Relaxed crystal structures

TaCoSn (F-43m), relaxed in r2SCAN+rVV10:
{"group": "F-43m", "cell": {"a": 5.901}, "sites": [["Ta", "4a", 0, 0, 0], ["Sn", "4b", 0.5, 0.5, 0.5], ["Co", "4c", 0.25, 0.25, 0.25]]}

PtSnS4 (P-3m1), relaxed in r2SCAN+rVV10:
{"group": "P-3m1", "cell": {"a": 3.599, "c": 11.21}, "sites": [["Sn", "1a", 0, 0, 0], ["Pt", "1b", 0, 0, 0.5], ["S", "2d", "1/3", "2/3", 0.1326], ["S", "2d", "1/3", "2/3", 0.6072]]}

PtSnS4 (R-3m), relaxed in r2SCAN+rVV10:
{"group": "R-3m", "cell": {"a": 3.594, "c": 34.097}, "sites": [["Sn", "3a", 0, 0, 0], ["Pt", "3b", 0, 0, 0.5], ["S", "6c", 0, 0, 0.377], ["S", "6c", 0, 0, 0.1313]]}

PtSnS4 (P2/m), relaxed in r2SCAN+rVV10:
{"group": "P2/m", "cell": {"a": 5.586, "b": 3.61, "c": 6.223, "beta": 90.84}, "sites": [["Pt", "1a", 0, 0, 0], ["Sn", "1f", 0, 0.5, 0.5], ["S", "2m", 0.2512, 0, 0.3162], ["S", "2n", 0.2307, 0.5, 0.8553]]}

PdSnS4 (R-3m), relaxed in r2SCAN+rVV10:
{"group": "R-3m", "cell": {"a": 3.591, "c": 33.849}, "sites": [["Sn", "3a", 0, 0, 0], ["Pd", "3b", 0, 0, 0.5], ["S", "6c", 0, 0, 0.3774], ["S", "6c", 0, 0, 0.1309]]}

PtSnS4 (P2/c), relaxed in r2SCAN+rVV10:
{"group": "P2/c", "cell": {"a": 5.774, "b": 7.195, "c": 6.207, "beta": 93.22}, "sites": [["Pt", "2e", 0, 0.1209, 0.25], ["Sn", "2e", 0, 0.6228, 0.25], ["S", "4g", 0.2261, 0.1114, 0.939], ["S", "4g", 0.2429, 0.3568, 0.4155]]}
